Relaxed point defects in Ti2VPd (Fm-3m)

Each is one defect in a periodic cell, named by the atoms that it adds and removes. Nearby atoms may have rearranged, and its site needn't be the most stable one. Unless it was free, the lattice is the bulk crystal's, which may come from another functional.

One Ti vacancy (Pd16Ti31V16, net moment 16.7 μB), relaxed in r2SCAN:
63
Lattice="-6.2738 6.2738 -6.2738 6.2738 6.2738 -6.2738 6.2738 -6.2738 -6.2738" pbc="T T T"
V 6.27 3.141 -15.681
Pd 9.401 3.144 -15.688
Pd 6.254 6.183 -15.665
V 3.149 6.29 -15.682
Ti 1.575 1.562 -14.067
Ti 7.848 1.564 -14.104
Ti 10.96 1.562 -14.104
Ti 1.574 4.724 -14.104
Ti 4.681 4.705 -14.092
Ti 1.572 7.836 -14.104
V 0.005 0.03 -12.518
Pd 9.419 0.016 -12.531
V 3.107 3.132 -12.518
Pd 6.267 3.134 -12.538
V -0.003 6.262 -12.532
Pd 3.12 6.265 -12.531
Pd 0.003 9.418 -12.538
Ti 7.848 -1.556 -10.983
Ti 10.96 -1.557 -10.985
Ti 1.575 -1.519 -10.986
Ti 4.656 1.562 -10.986
Ti 7.855 1.563 -10.985
Ti 4.693 4.724 -10.985
Ti 1.574 7.829 -10.985
Ti 4.693 7.836 -10.983
V 1.522 1.614 -10.934
Ti -1.442 1.654 -10.894
Ti 1.482 4.578 -10.894
Ti -1.539 4.676 -10.938
V 6.27 -3.133 -9.407
Pd 9.401 -3.14 -9.404
V 3.107 0.03 -9.416
Pd 6.267 0.01 -9.414
V 6.269 3.141 -9.407
Pd 9.338 3.135 -9.412
Pd 3.228 3.156 -9.392
V -3.128 6.265 -9.407
Pd 0.001 6.347 -9.412
V 3.121 6.262 -9.409
Ti 1.482 1.654 -7.969
Ti -1.539 1.61 -7.872
Ti -1.502 4.639 -7.909
Ti 1.527 4.676 -7.872
Ti 1.574 -1.557 -7.824
Ti 4.681 -1.544 -7.842
Ti 4.693 1.562 -7.824
Ti -4.699 4.711 -7.836
Ti 4.705 4.729 -7.818
Ti -1.575 7.835 -7.836
Pd 6.254 -3.118 -6.365
V 3.149 -3.135 -6.258
V -0.003 0.016 -6.286
Pd 3.12 0.016 -6.283
V -3.128 3.14 -6.283
V 3.121 3.139 -6.286
Pd -3.117 6.254 -6.294
V -0.004 6.265 -6.283
Pd 0.001 3.135 -6.201
Ti 1.572 -1.556 -4.712
Ti 1.574 1.563 -4.719
Ti 4.693 1.564 -4.712
Ti -1.575 4.711 -4.713
Pd 0.003 0.01 -3.13

One V vacancy (Pd16Ti32V15, net moment 17.5 μB), relaxed in r2SCAN:
63
Lattice="-6.2738 6.2738 -6.2738 6.2738 6.2738 -6.2738 6.2738 -6.2738 -6.2738" pbc="T T T"
Ti 4.696 4.696 -14.126
V 3.125 3.125 -12.548
Pd 6.274 3.137 -12.548
Pd 3.137 6.274 -12.548
Ti 1.511 1.511 -11.036
Ti 4.696 1.578 -10.97
Ti 7.852 1.578 -10.97
Ti 1.578 4.696 -10.97
Ti 4.696 4.696 -10.97
Ti 1.578 7.852 -10.97
V 3.125 0 -9.423
Pd 6.274 0 -9.411
V 9.423 0 -9.423
V 0 3.125 -9.423
Pd 3.137 3.137 -9.411
V 6.274 3.149 -9.398
Pd 0 6.274 -9.411
V 3.149 6.274 -9.398
V 0 9.423 -9.423
Pd 0 0 -9.33
Ti 1.578 -1.578 -7.852
Ti 4.696 -1.578 -7.852
Ti 7.852 -1.578 -7.852
Ti -1.578 1.578 -7.852
Ti 1.578 1.578 -7.852
Ti 4.696 1.578 -7.852
Ti 7.852 1.578 -7.852
Ti -1.578 4.696 -7.852
Ti 1.578 4.696 -7.852
Ti -1.578 7.852 -7.852
Ti 1.578 7.852 -7.852
Ti 4.763 4.763 -7.785
V 3.149 -3.149 -6.274
Pd 6.274 -3.056 -6.274
V 0 0 -6.274
Pd 3.137 0 -6.274
V 6.274 0 -6.274
V -3.149 3.149 -6.274
Pd 0 3.137 -6.274
V 3.149 3.149 -6.274
Pd 6.274 3.056 -6.274
Pd -3.056 6.274 -6.274
V 0 6.274 -6.274
Pd 3.056 6.274 -6.274
Ti 4.763 -4.763 -4.763
Ti -4.763 4.763 -4.763
Ti 4.763 4.763 -4.763
Ti 1.578 -1.578 -4.696
Ti 4.696 -1.578 -4.696
Ti -1.578 1.578 -4.696
Ti 1.578 1.578 -4.696
Ti 4.696 1.578 -4.696
Ti -1.578 4.696 -4.696
Ti 1.578 4.696 -4.696
Pd 0 0 -3.218
Pd 3.137 -3.137 -3.137
V 3.125 0 -3.125
Pd -3.137 3.137 -3.137
V 0 3.125 -3.125
Pd 3.137 3.137 -3.137
Ti 1.511 -1.511 -1.511
Ti -1.511 1.511 -1.511
Ti 1.511 1.511 -1.511

One Pd vacancy (Pd15Ti32V16, net moment 20.9 μB), relaxed in r2SCAN:
63
Lattice="-6.2738 6.2738 -6.2738 6.2738 6.2738 -6.2738 6.2738 -6.2738 -6.2738" pbc="T T T"
Ti 4.717 4.717 -17.241
Ti 7.831 1.58 -14.105
Ti 4.717 4.717 -14.128
Ti 7.831 4.694 -14.105
Ti 1.58 7.831 -14.105
Ti 4.694 7.831 -14.105
V 3.137 3.137 -12.627
Pd 3.137 0.025 -12.523
Pd 0.025 3.137 -12.523
Pd 6.249 3.137 -12.523
Pd 3.137 6.249 -12.523
Ti 7.831 -1.557 -10.968
Ti 7.854 1.557 -10.99
Ti 10.968 1.557 -10.99
Ti -1.557 7.831 -10.968
Ti 1.557 7.854 -10.99
Ti 1.557 10.968 -10.99
Ti 1.678 1.678 -10.87
Ti 4.596 1.678 -10.87
Ti 1.678 4.596 -10.87
Ti 4.596 4.596 -10.87
V 3.137 -0.079 -9.411
Pd 0.025 0.025 -9.411
Pd 6.249 0.025 -9.411
V 9.411 0 -9.411
V -0.079 3.137 -9.411
V 6.353 3.137 -9.411
Pd 0.025 6.249 -9.411
Pd 6.249 6.249 -9.411
V 3.137 6.353 -9.411
V 0 9.411 -9.411
Ti 1.678 1.678 -7.952
Ti 4.596 1.678 -7.952
Ti 1.678 4.596 -7.952
Ti 4.596 4.596 -7.952
Ti 7.831 -1.557 -7.854
Ti -1.557 7.831 -7.854
Ti 4.717 -4.694 -7.831
Ti 4.717 -1.58 -7.831
Ti -4.694 4.717 -7.831
Ti -1.58 4.717 -7.831
V 3.137 -3.137 -6.274
V 0 0 -6.274
Pd 3.137 0.025 -6.299
V 6.274 0 -6.274
V -3.137 3.137 -6.274
Pd 0.025 3.137 -6.299
Pd 6.249 3.137 -6.299
Pd 3.137 6.249 -6.299
V 0 6.274 -6.274
V 3.137 3.137 -6.195
Ti 1.58 -1.557 -4.717
Ti 4.694 -1.557 -4.717
Ti -1.557 1.58 -4.717
Ti 1.557 1.557 -4.694
Ti -1.557 4.694 -4.717
Pd 3.137 -3.137 -3.137
V 3.137 0 -3.137
Pd -3.137 3.137 -3.137
V 0 3.137 -3.137
Pd 3.137 3.137 -3.137
Ti 1.557 1.557 -1.58
V 0 0 0
